Relaxed structures from a DFT study of the etch step (*Ge)(*GeH)(*Si)SiH + HF(g) + HF(g) → (*Ge)(*GeH)(*Si)SiF + HF(g) + H2(g) (HF replacing H, with a second HF as the proton's relay) on Si0.5Ge0.5(100)-(2×1), with one H on each dimer atom

They can include metastable forms and reference structures, such as a clean host or a free molecule. Learned potentials proposed many of the starting structures, and made any amorphous part.

A slab (F2Ge28H26Si28), relaxed in r2SCAN+rVV10 with the first 32 atoms held:
84
Lattice="11.0667 0 0 0 11.0667 0 0 0 25" pbc="T T F"
H 3.598 0.842 6.015
H 9.121 0.841 6.005
H 4.704 1.916 6.021
H 10.257 1.954 6.036
H 0.807 3.582 6.037
H 6.372 3.599 6.016
H 1.93 4.685 6.029
H 7.483 4.721 6.046
H 9.133 6.326 6.044
H 3.584 6.371 6
H 4.724 7.489 6.036
H 10.237 7.505 6.044
H 0.831 9.102 6.049
H 6.342 9.119 6.042
H 1.928 10.234 6.016
H 7.467 10.225 6.018
Ge 2.767 0 6.959
Ge 8.3 0 6.959
Si 0 2.767 6.959
Ge 5.533 2.767 6.959
Ge 2.767 5.533 6.959
Si 8.3 5.533 6.959
Si 0 8.3 6.959
Si 5.533 8.3 6.959
Si 1.383 1.383 8.343
Ge 6.917 1.383 8.343
Si 4.15 4.15 8.343
Ge 9.683 4.15 8.343
Si 1.383 6.917 8.343
Si 6.917 6.917 8.343
Ge 4.15 9.683 8.343
Ge 9.683 9.683 8.343
Si 2.725 2.806 9.674
Si 0.047 5.513 9.703
Ge 5.533 5.536 9.721
Ge 2.755 8.279 9.741
Si 8.257 8.303 9.689
Si 5.55 11.044 9.714
Ge 11.065 0.045 9.76
Ge 8.333 2.742 9.786
Ge 4.114 1.377 10.981
Ge 9.662 6.9 10.989
Si 1.367 4.128 11.131
Si 6.936 4.167 11.059
Si 1.399 9.703 11.056
Si 9.713 1.397 11.228
Ge 4.17 6.928 11.223
Ge 6.902 9.661 11.173
Ge 5.54 2.766 12.35
Si 8.274 5.549 12.367
Ge 11.055 8.324 12.357
Si 2.773 11.052 12.363
Si 0.037 2.762 12.575
Ge 2.727 5.503 12.602
Ge 8.339 11.053 12.632
Si 5.534 8.312 12.66
Si 1.455 1.286 13.818
Ge 9.641 4.24 13.845
Ge 6.82 1.425 13.925
Ge 4.21 4.065 13.915
Si 6.995 6.854 13.869
Ge 1.292 6.993 13.923
Si 9.784 9.606 13.906
Si 4.08 9.781 13.86
Si 4.988 0.469 15.126
Ge 3.252 2.183 15.136
Ge 7.793 3.301 15.142
Si 6.074 5.037 15.057
Si 10.538 6.047 15.13
Ge 8.821 7.782 15.129
Ge 2.263 8.879 15.135
Si 0.507 10.591 15.069
F 5.595 8.493 16.374
H 5.338 0.111 16.527
H 5.66 5.352 16.476
H 10.88 5.644 16.525
H 0.152 11.009 16.458
H 2.826 2.554 16.565
H 8.172 2.986 16.599
H 8.439 8.161 16.565
H 2.637 8.532 16.582
H 5.979 8.046 17.106
H 6.323 6.139 17.564
F 6.547 6.857 18.136

A slab (F2Ge28H26Si28), relaxed in r2SCAN+rVV10 with the first 32 atoms held:
84
Lattice="11.0667 0 0 0 11.0667 0 0 0 25" pbc="T T F"
H 3.598 0.842 6.015
H 9.121 0.841 6.005
H 4.704 1.916 6.021
H 10.257 1.954 6.036
H 0.807 3.582 6.037
H 6.372 3.599 6.016
H 1.93 4.685 6.029
H 7.483 4.721 6.046
H 9.133 6.326 6.044
H 3.584 6.371 6
H 4.724 7.489 6.036
H 10.237 7.505 6.044
H 0.831 9.102 6.049
H 6.342 9.119 6.042
H 1.928 10.234 6.016
H 7.467 10.225 6.018
Ge 2.767 0 6.959
Ge 8.3 0 6.959
Si 0 2.767 6.959
Ge 5.533 2.767 6.959
Ge 2.767 5.533 6.959
Si 8.3 5.533 6.959
Si 0 8.3 6.959
Si 5.533 8.3 6.959
Si 1.383 1.383 8.343
Ge 6.917 1.383 8.343
Si 4.15 4.15 8.343
Ge 9.683 4.15 8.343
Si 1.383 6.917 8.343
Si 6.917 6.917 8.343
Ge 4.15 9.683 8.343
Ge 9.683 9.683 8.343
Si 2.723 2.807 9.675
Si 0.049 5.512 9.704
Ge 5.535 5.534 9.722
Ge 2.756 8.278 9.74
Si 8.258 8.301 9.688
Si 5.549 11.045 9.714
Ge 11.064 0.048 9.76
Ge 8.332 2.745 9.787
Ge 4.117 1.383 10.981
Ge 9.661 6.896 10.99
Si 1.399 9.704 11.049
Si 1.365 4.127 11.137
Si 6.935 4.166 11.064
Si 9.716 1.404 11.228
Ge 4.163 6.918 11.222
Ge 6.905 9.662 11.169
Ge 5.535 2.772 12.357
Si 8.281 5.542 12.374
Ge 11.061 8.321 12.35
Si 2.768 11.057 12.354
Ge 8.335 -0.001 12.624
Si 0.033 2.768 12.588
Ge 2.729 5.49 12.613
Si 5.535 8.305 12.646
Si 1.461 1.289 13.822
Si 4.078 9.776 13.838
Ge 6.829 1.441 13.926
Ge 4.229 4.073 13.938
Ge 9.626 4.234 13.877
Si 6.974 6.829 13.863
Ge 1.285 6.985 13.923
Si 9.794 9.625 13.882
Si 4.997 0.457 15.105
Ge 3.262 2.179 15.143
Si 6.058 5.056 15.13
Ge 8.825 7.787 15.072
Ge 2.264 8.873 15.122
Si 0.513 10.591 15.068
Ge 7.772 3.308 15.181
Si 10.539 6.045 15.153
H 5.352 0.041 16.494
H 5.666 5.465 16.508
H 8.457 8.276 16.506
H 0.151 10.997 16.458
H 2.837 2.523 16.578
H 8.173 2.917 16.606
H 10.888 5.686 16.553
H 2.662 8.532 16.567
H 7.303 7.93 17.443
F 8.284 5.408 17.704
H 7.671 6.048 18.007
F 6.793 7.498 18.109

A slab (F2Ge28H26Si28), relaxed in r2SCAN+rVV10 with the first 32 atoms held:
84
Lattice="11.0667 0 0 0 11.0667 0 0 0 25" pbc="T T F"
H 3.598 0.842 6.015
H 9.121 0.841 6.005
H 4.704 1.916 6.021
H 10.257 1.954 6.036
H 0.807 3.582 6.037
H 6.372 3.599 6.016
H 1.93 4.685 6.029
H 7.483 4.721 6.046
H 9.133 6.326 6.044
H 3.584 6.371 6
H 4.724 7.489 6.036
H 10.237 7.505 6.044
H 0.831 9.102 6.049
H 6.342 9.119 6.042
H 1.928 10.234 6.016
H 7.467 10.225 6.018
Ge 2.767 0 6.959
Ge 8.3 0 6.959
Si 0 2.767 6.959
Ge 5.533 2.767 6.959
Ge 2.767 5.533 6.959
Si 8.3 5.533 6.959
Si 0 8.3 6.959
Si 5.533 8.3 6.959
Si 1.383 1.383 8.343
Ge 6.917 1.383 8.343
Si 4.15 4.15 8.343
Ge 9.683 4.15 8.343
Si 1.383 6.917 8.343
Si 6.917 6.917 8.343
Ge 4.15 9.683 8.343
Ge 9.683 9.683 8.343
Si 2.724 2.808 9.675
Si 0.049 5.513 9.703
Ge 5.533 5.534 9.721
Ge 2.753 8.279 9.742
Si 8.259 8.302 9.689
Si 5.55 11.046 9.713
Ge 11.065 0.045 9.761
Ge 8.335 2.74 9.786
Ge 4.115 1.38 10.98
Ge 9.667 6.901 10.988
Si 1.366 4.13 11.137
Si 6.936 4.164 11.057
Si 1.395 9.701 11.058
Si 9.718 1.4 11.231
Ge 4.161 6.919 11.221
Ge 6.906 9.667 11.169
Ge 5.542 2.766 12.352
Si 8.281 5.543 12.358
Ge 11.058 8.32 12.367
Si 2.765 11.059 12.356
Si 0.037 2.767 12.584
Ge 2.723 5.499 12.617
Si 5.532 8.309 12.639
Ge 8.344 11.056 12.633
Si 1.459 1.29 13.825
Si 6.995 6.852 13.841
Si 4.075 9.777 13.837
Ge 6.828 1.43 13.927
Ge 4.217 4.058 13.923
Ge 9.638 4.245 13.857
Ge 1.287 6.989 13.944
Si 9.784 9.608 13.911
Si 4.996 0.453 15.108
Si 6.079 5.053 15.06
Ge 8.803 7.785 15.125
Ge 2.262 8.885 15.132
Si 0.507 10.597 15.074
Ge 3.262 2.172 15.151
Ge 7.79 3.306 15.157
Si 10.525 6.052 15.151
H 5.354 0.038 16.496
H 5.715 5.458 16.474
H 10.852 5.653 16.548
H 8.366 8.16 16.549
H 0.158 11.01 16.464
H 2.847 2.525 16.584
H 8.167 2.989 16.612
H 4.083 5.561 16.644
H 2.662 8.565 16.578
F 3.17 5.755 16.766
H 2.093 4.729 17.643
F 1.481 4.176 18.077

A slab (F2Ge28H26Si28), relaxed in r2SCAN+rVV10 with the first 32 atoms held:
84
Lattice="11.0667 0 0 0 11.0667 0 0 0 25" pbc="T T F"
H 3.598 0.842 6.015
H 9.121 0.841 6.005
H 4.704 1.916 6.021
H 10.257 1.954 6.036
H 0.807 3.582 6.037
H 6.372 3.599 6.016
H 1.93 4.685 6.029
H 7.483 4.721 6.046
H 9.133 6.326 6.044
H 3.584 6.371 6
H 4.724 7.489 6.036
H 10.237 7.505 6.044
H 0.831 9.102 6.049
H 6.342 9.119 6.042
H 1.928 10.234 6.016
H 7.467 10.225 6.018
Ge 2.767 0 6.959
Ge 8.3 0 6.959
Si 0 2.767 6.959
Ge 5.533 2.767 6.959
Ge 2.767 5.533 6.959
Si 8.3 5.533 6.959
Si 0 8.3 6.959
Si 5.533 8.3 6.959
Si 1.383 1.383 8.343
Ge 6.917 1.383 8.343
Si 4.15 4.15 8.343
Ge 9.683 4.15 8.343
Si 1.383 6.917 8.343
Si 6.917 6.917 8.343
Ge 4.15 9.683 8.343
Ge 9.683 9.683 8.343
Si 2.726 2.807 9.674
Si 0.052 5.512 9.702
Ge 5.533 5.533 9.722
Ge 2.753 8.278 9.742
Si 8.258 8.302 9.686
Si 5.548 11.048 9.715
Ge 11.065 0.045 9.759
Ge 8.332 2.741 9.787
Ge 4.118 1.386 10.987
Ge 9.667 6.902 10.982
Si 1.374 4.131 11.135
Si 6.932 4.162 11.061
Si 1.394 9.702 11.056
Si 9.717 1.399 11.228
Ge 4.159 6.915 11.223
Ge 6.904 9.663 11.166
Ge 5.529 2.781 12.371
Si 8.285 5.542 12.352
Ge 11.055 8.321 12.362
Si 2.769 11.057 12.356
Si 0.046 2.764 12.574
Ge 2.725 5.497 12.629
Si 5.53 8.305 12.64
Ge 8.34 11.054 12.626
Si 1.463 1.29 13.822
Ge 9.65 4.244 13.84
Si 6.999 6.848 13.837
Si 4.076 9.773 13.84
Ge 6.824 1.423 13.92
Ge 1.28 6.99 13.938
Si 9.779 9.609 13.903
Ge 4.208 4.069 13.968
Si 4.996 0.448 15.113
Ge 7.812 3.29 15.133
Si 6.109 5.038 15.06
Si 10.525 6.051 15.144
Ge 8.804 7.784 15.118
Ge 2.25 8.887 15.123
Si 0.5 10.6 15.064
Ge 3.258 2.165 15.164
F 2.596 5.485 16.437
H 5.357 0.03 16.499
H 5.891 5.386 16.516
H 10.835 5.65 16.543
H 8.362 8.158 16.543
H 0.153 11.011 16.456
H 2.832 2.497 16.599
H 8.189 2.985 16.592
H 2.634 8.575 16.575
H 3.131 6.055 16.959
H 5.1 6.399 17.216
F 4.403 6.87 17.648
